Relaxed structures from a DFT study of these cases:
- solid Fe(C8H7F3NOS)2(OtBu) (C8H7F3NOS has SMILES Cc1nc(C=C([O-])C(F)(F)F)sc1C); molecular crystal, 2 formula units per primitive cell
- gaseous Fe(C8H7F3NOS)2(OtBu) (C8H7F3NOS has SMILES Cc1nc(C=C([O-])C(F)(F)F)sc1C); 2 formula units per primitive cell

They can include metastable forms, forms that only their symmetry keeps from distorting, and reference structures, such as a clean host or a free molecule. Many lattices were held, and may come from another functional.

The crystal (FeC20H23N2S2O3F6, net moment 10 μB), relaxed in rev-vdW-DF2 with the lattice free:
{"group": "P-1", "cell": {"a": 7.888, "b": 10.831, "c": 14.48, "alpha": 76.33, "beta": 86.67, "gamma": 70.14}, "sites": [["C", "2i", 0.081, 0.7173, 0.9519], ["C", "2i", 0.1244, 0.0742, 0.0954], ["C", "2i", 0.145, 0.0904, 0.9984], ["C", "2i", 0.1548, 0.4151, 0.2102], ["C", "2i", 0.1626, 0.0511, 0.6452], ["C", "2i", 0.1671, 0.5731, 0.5846], ["C", "2i", 0.1781, 0.1771, 0.6676], ["C", "2i", 0.2051, 0.0292, 0.5563], ["C", "2i", 0.2101, 0.5886, 0.9494], ["C", "2i", 0.2149, 0.6959, 0.5415], ["C", "2i", 0.2184, 0.9059, 0.5324], ["C", "2i", 0.2302, 0.9532, 0.1683], ["C", "2i", 0.2687, 0.2744, 0.2652], ["C", "2i", 0.2702, 0.9963, 0.9443], ["C", "2i", 0.2793, 0.5537, 0.8668], ["C", "2i", 0.2937, 0.7161, 0.4543], ["C", "2i", 0.3556, 0.6233, 0.3879], ["C", "2i", 0.3644, 0.2835, 0.3513], ["C", "2i", 0.401, 0.41, 0.8702], ["C", "2i", 0.4094, 0.2034, 0.2], ["F", "2i", 0.0413, 0.2345, 0.723], ["F", "2i", 0.1773, 0.2748, 0.5882], ["F", "2i", 0.331, 0.3506, 0.8155], ["F", "2i", 0.335, 0.1485, 0.7175], ["F", "2i", 0.4285, 0.3288, 0.9596], ["F", "2i", 0.4317, 0.596, 0.1651], ["Fe", "2i", 0.0678, 0.8036, 0.7288], ["H", "2i", 0.0194, 0.5989, 0.5868], ["H", "2i", 0.0501, 0.4672, 0.2548], ["H", "2i", 0.0885, 0.4086, 0.1474], ["H", "2i", 0.1504, 0.8873, 0.1968], ["H", "2i", 0.2044, 0.9941, 0.8799], ["H", "2i", 0.2191, 0.4973, 0.542], ["H", "2i", 0.221, 0.5282, 0.6577], ["H", "2i", 0.2371, 0.1056, 0.5015], ["H", "2i", 0.2414, 0.4768, 0.1859], ["H", "2i", 0.2428, 0.6246, 0.3458], ["H", "2i", 0.2505, 0.514, 0.0164], ["H", "2i", 0.2664, 0.3352, 0.399], ["H", "2i", 0.2693, 0.9849, 0.2282], ["H", "2i", 0.318, 0.8929, 0.9885], ["H", "2i", 0.3439, 0.1977, 0.1368], ["H", "2i", 0.3533, 0.894, 0.1379], ["H", "2i", 0.3893, 0.0262, 0.9211], ["H", "2i", 0.4217, 0.5184, 0.4272], ["H", "2i", 0.4415, 0.1813, 0.3915], ["H", "2i", 0.4531, 0.6519, 0.3376], ["H", "2i", 0.459, 0.3392, 0.3279], ["H", "2i", 0.4882, 0.1007, 0.2383], ["H", "2i", 0.4966, 0.7404, 0.8238], ["N", "2i", 0.0037, 0.8174, 0.8773], ["N", "2i", 0.1756, 0.8023, 0.5861], ["O", "2i", 0.1214, 0.9702, 0.7183], ["O", "2i", 0.1565, 0.194, 0.3005], ["O", "2i", 0.2495, 0.6308, 0.7807], ["S", "2i", 0.0008, 0.2461, 0.9406], ["S", "2i", 0.3117, 0.8749, 0.4257]]}

A free molecule (20 C, 6 F, 1 Fe, 23 H, 2 N, 3 O and 2 S atoms, net moment 5 μB), relaxed in rev-vdW-DF2:
57
pbc="F F F"
H -2.556 -2.44 -3.454
H 4.233 0.209 -0.776
H -2.633 3.307 -4.907
H -2.924 4.029 -3.312
H -4.226 3.145 -4.137
H 2.925 -4.788 2.493
H 2.148 -3.812 3.756
H 3.89 -3.641 3.447
H -1.673 2.574 -0.178
H -1.944 3.784 -1.463
H -0.377 2.94 -1.336
H -0.669 -1.945 2.067
H 0.198 -3.12 3.095
H -0.312 -3.564 1.446
H 1.729 1.579 1.45
H 1.301 2.907 2.56
H 0.606 2.861 0.918
H 1.012 -0.123 3.162
H -0.647 -0.087 3.831
H 0.54 1.16 4.309
H -1.739 2.998 1.952
H -1.081 2.968 3.609
H -2.269 1.733 3.093
F -2.13 -4.624 -2.618
F -2.252 -4.515 -0.426
F -0.293 -4.521 -1.412
F 4.186 2.005 -2.3
F 2.499 1.588 -3.644
F 2.294 3.101 -2.069
O -1.07 -1.982 -0.499
O 0.995 0.746 -1.394
O -0.794 0.575 1.275
S -3.032 0.356 -3.972
S 3.882 -1.885 1.144
C -2.128 -1.868 -2.633
C 3.163 0.054 -0.659
C -2.199 -0.446 -2.68
C 2.724 -0.944 0.26
C -2.688 1.9 -3.273
C 2.616 -2.716 1.972
C -1.966 1.732 -2.114
C 1.393 -2.251 1.544
C -1.587 -2.527 -1.561
C 2.295 0.815 -1.394
N -1.695 0.413 -1.788
N 1.463 -1.257 0.578
C -3.142 3.157 -3.941
C 2.913 -3.792 2.966
C -1.467 2.824 -1.228
C 0.082 -2.745 2.067
C -1.573 -4.046 -1.517
C 2.829 1.872 -2.35
C 0.911 2.241 1.774
C 0.187 0.535 3.473
C -1.41 2.337 2.767
C -0.27 1.42 2.304
Fe -0.266 -0.227 -0.275

A free molecule (20 C, 6 F, 1 Fe, 23 H, 2 N, 3 O and 2 S atoms, net moment 5 μB), relaxed in rev-vdW-DF2:
57
pbc="F F F"
H -2.392 -2.099 -2.872
H 4.761 -0.087 -1.204
H -3.545 3.389 -4.025
H -1.862 3.798 -4.422
H -2.555 4.305 -2.869
H 3.609 -4.74 2.343
H 2.736 -3.893 3.635
H 4.483 -3.644 3.433
H -0.208 2.913 -0.24
H -1.052 4.075 -1.3
H 0.521 3.392 -1.78
H 0.407 -1.139 2.855
H 0.983 -2.713 3.474
H 0.073 -2.625 1.941
H -2.01 -1.338 1.858
H -2.664 -0.507 0.42
H -3.555 -0.452 1.963
H -2.67 2.004 0.283
H -1.987 2.984 1.615
H -3.543 2.134 1.833
H -2.64 1.015 3.908
H -1.058 1.823 3.691
H -1.145 0.046 3.833
F -1.969 -4.29 -2.09
F -1.381 -4.153 0.025
F 0.154 -4.359 -1.53
F 4.706 1.765 -2.69
F 2.627 1.983 -3.372
F 3.406 3.296 -1.796
O -0.064 -1.755 -0.501
O 1.747 1.289 -0.789
O -0.479 0.83 1.349
S -2.674 0.684 -3.487
S 4.45 -2.08 0.862
C -1.71 -1.552 -2.222
C 3.761 0.012 -0.787
C -1.663 -0.133 -2.338
C 3.352 -0.894 0.234
C -2.074 2.216 -2.969
C 3.249 -2.646 1.97
C -1.146 2.042 -1.966
C 2.092 -1.92 1.808
C -0.936 -2.246 -1.332
C 2.949 1.03 -1.213
N -0.918 0.717 -1.62
N 2.157 -0.939 0.831
C -2.534 3.488 -3.605
C 3.536 -3.787 2.891
C -0.434 3.166 -1.283
C 0.822 -2.115 2.568
C -1.04 -3.761 -1.244
C 3.434 2.013 -2.266
C -2.55 -0.444 1.513
C -2.544 2.067 1.374
C -1.651 0.935 3.429
C -1.799 0.834 1.905
Fe 0.436 0.068 -0.032
